Relaxed structures from a DFT study of a single Mo adatom on Mo(110) with Ga in a quarter of its top layer

They can include metastable forms and reference structures, such as a clean host or a free molecule. Learned potentials proposed many of the starting structures, and made any amorphous part.

A clean slab (Ga4Mo60), relaxed in r2SCAN+rVV10 with the first 32 atoms held:
64
Lattice="10.8887 0 0 -3.6296 10.266 0 0 0 22.2" pbc="T T F"
Mo 0 0 2
Mo 2.722 0 2
Mo 5.444 0 2
Mo 8.166 0 2
Mo -0.907 2.567 2
Mo 1.815 2.567 2
Mo 4.537 2.567 2
Mo 7.259 2.567 2
Mo -1.815 5.133 2
Mo 0.907 5.133 2
Mo 3.63 5.133 2
Mo 6.352 5.133 2
Mo -2.722 7.699 2
Mo 0 7.699 2
Mo 2.722 7.699 2
Mo 5.444 7.699 2
Mo 0.907 1.283 4.223
Mo 3.63 1.283 4.223
Mo 6.352 1.283 4.223
Mo 9.074 1.283 4.223
Mo 0 3.85 4.223
Mo 2.722 3.85 4.223
Mo 5.444 3.85 4.223
Mo 8.166 3.85 4.223
Mo -0.907 6.416 4.223
Mo 1.815 6.416 4.223
Mo 4.537 6.416 4.223
Mo 7.259 6.416 4.223
Mo -1.815 8.983 4.223
Mo 0.907 8.983 4.223
Mo 3.63 8.983 4.223
Mo 6.352 8.983 4.223
Mo 1.825 2.581 6.434
Mo 7.269 2.581 6.434
Mo 3.62 5.119 6.434
Mo 9.064 5.119 6.434
Mo 0.01 7.713 6.434
Mo 5.454 7.713 6.434
Mo 1.805 10.252 6.434
Mo 7.249 10.252 6.434
Mo 2.669 0.037 6.478
Mo 8.114 0.037 6.478
Mo -0.854 2.529 6.478
Mo 4.59 2.529 6.478
Mo 0.854 5.17 6.478
Mo 6.299 5.17 6.478
Mo -2.669 7.662 6.478
Mo 2.775 7.662 6.478
Mo 2.722 3.85 8.527
Mo 8.166 3.85 8.527
Mo 0.907 8.983 8.527
Mo 6.352 8.983 8.527
Mo 3.63 1.283 8.563
Mo 9.074 1.283 8.563
Mo 0 3.85 8.563
Mo 5.444 3.85 8.563
Mo 1.815 6.416 8.563
Mo 7.259 6.416 8.563
Mo -1.815 8.983 8.563
Mo 3.63 8.983 8.563
Ga 0.907 1.283 8.802
Ga 6.352 1.283 8.802
Ga -0.907 6.416 8.802
Ga 4.537 6.416 8.802

A clean slab (Ga4Mo60), relaxed in PBEsol with the first 32 atoms held:
64
Lattice="10.8412 0 0 -3.6138 10.2212 0 0 0 22.1032" pbc="T T F"
Mo 0 0 1.991
Mo 2.71 0 1.991
Mo 5.421 0 1.991
Mo 8.131 0 1.991
Mo -0.903 2.555 1.991
Mo 1.807 2.555 1.991
Mo 4.517 2.555 1.991
Mo 7.228 2.555 1.991
Mo -1.807 5.111 1.991
Mo 0.903 5.111 1.991
Mo 3.614 5.111 1.991
Mo 6.324 5.111 1.991
Mo -2.71 7.666 1.991
Mo 0 7.666 1.991
Mo 2.71 7.666 1.991
Mo 5.421 7.666 1.991
Mo 0.903 1.278 4.204
Mo 3.614 1.278 4.204
Mo 6.324 1.278 4.204
Mo 9.034 1.278 4.204
Mo 0 3.833 4.204
Mo 2.71 3.833 4.204
Mo 5.421 3.833 4.204
Mo 8.131 3.833 4.204
Mo -0.903 6.388 4.204
Mo 1.807 6.388 4.204
Mo 4.517 6.388 4.204
Mo 7.228 6.388 4.204
Mo -1.807 8.944 4.204
Mo 0.903 8.944 4.204
Mo 3.614 8.944 4.204
Mo 6.324 8.944 4.204
Mo 2.661 0.035 6.441
Mo 8.082 0.035 6.441
Mo -0.855 2.521 6.441
Mo 4.566 2.521 6.441
Mo 1.815 2.567 6.404
Mo 7.236 2.567 6.404
Mo 0.854 5.145 6.441
Mo 3.605 5.098 6.404
Mo 6.275 5.145 6.441
Mo 9.026 5.098 6.404
Mo -2.661 7.631 6.441
Mo 2.759 7.631 6.441
Mo 0.008 7.678 6.404
Mo 5.429 7.678 6.404
Mo 1.798 10.209 6.404
Mo 7.219 10.209 6.404
Mo 3.614 1.278 8.515
Mo 9.034 1.278 8.515
Mo 0 3.833 8.515
Mo 2.71 3.833 8.487
Mo 5.421 3.833 8.515
Mo 8.131 3.833 8.487
Mo 1.807 6.388 8.515
Mo 7.228 6.388 8.515
Mo -1.807 8.944 8.515
Mo 0.903 8.944 8.487
Mo 3.614 8.944 8.515
Mo 6.324 8.944 8.487
Ga 0.903 1.278 8.784
Ga 6.324 1.278 8.784
Ga -0.903 6.388 8.784
Ga 4.517 6.388 8.784

A clean slab (Ga4Mo60), relaxed in RPBE with the first 32 atoms held:
64
Lattice="10.9981 0 0 -3.666 10.3691 0 0 0 22.4231" pbc="T T F"
Mo 0 0 2.02
Mo 2.749 0 2.02
Mo 5.499 0 2.02
Mo 8.249 0 2.02
Mo -0.916 2.592 2.02
Mo 1.833 2.592 2.02
Mo 4.583 2.592 2.02
Mo 7.332 2.592 2.02
Mo -1.833 5.185 2.02
Mo 0.916 5.185 2.02
Mo 3.666 5.185 2.02
Mo 6.416 5.185 2.02
Mo -2.749 7.777 2.02
Mo 0 7.777 2.02
Mo 2.75 7.777 2.02
Mo 5.499 7.777 2.02
Mo 0.916 1.296 4.265
Mo 3.666 1.296 4.265
Mo 6.416 1.296 4.265
Mo 9.165 1.296 4.265
Mo 0 3.888 4.265
Mo 2.749 3.888 4.265
Mo 5.499 3.888 4.265
Mo 8.249 3.888 4.265
Mo -0.916 6.481 4.265
Mo 1.833 6.481 4.265
Mo 4.582 6.481 4.265
Mo 7.332 6.481 4.265
Mo -1.833 9.073 4.265
Mo 0.916 9.073 4.265
Mo 3.666 9.073 4.265
Mo 6.416 9.073 4.265
Mo 2.696 0.038 6.54
Mo 8.195 0.038 6.54
Mo -0.863 2.554 6.54
Mo 1.843 2.606 6.499
Mo 4.636 2.554 6.54
Mo 7.342 2.606 6.499
Mo 0.863 5.222 6.54
Mo 3.656 5.171 6.499
Mo 6.362 5.222 6.54
Mo 9.155 5.171 6.499
Mo -2.696 7.739 6.54
Mo 2.803 7.739 6.54
Mo 0.01 7.791 6.499
Mo 5.509 7.791 6.499
Mo 1.823 10.355 6.499
Mo 7.322 10.355 6.499
Mo 3.666 1.296 8.638
Mo 9.165 1.296 8.638
Mo 0 3.888 8.638
Mo 2.749 3.888 8.606
Mo 5.499 3.888 8.638
Mo 8.249 3.888 8.606
Mo 1.833 6.481 8.638
Mo 7.332 6.481 8.638
Mo -1.833 9.073 8.638
Mo 0.916 9.073 8.606
Mo 3.666 9.073 8.638
Mo 6.416 9.073 8.606
Ga 0.916 1.296 8.945
Ga 6.416 1.296 8.945
Ga -0.916 6.481 8.945
Ga 4.582 6.481 8.945
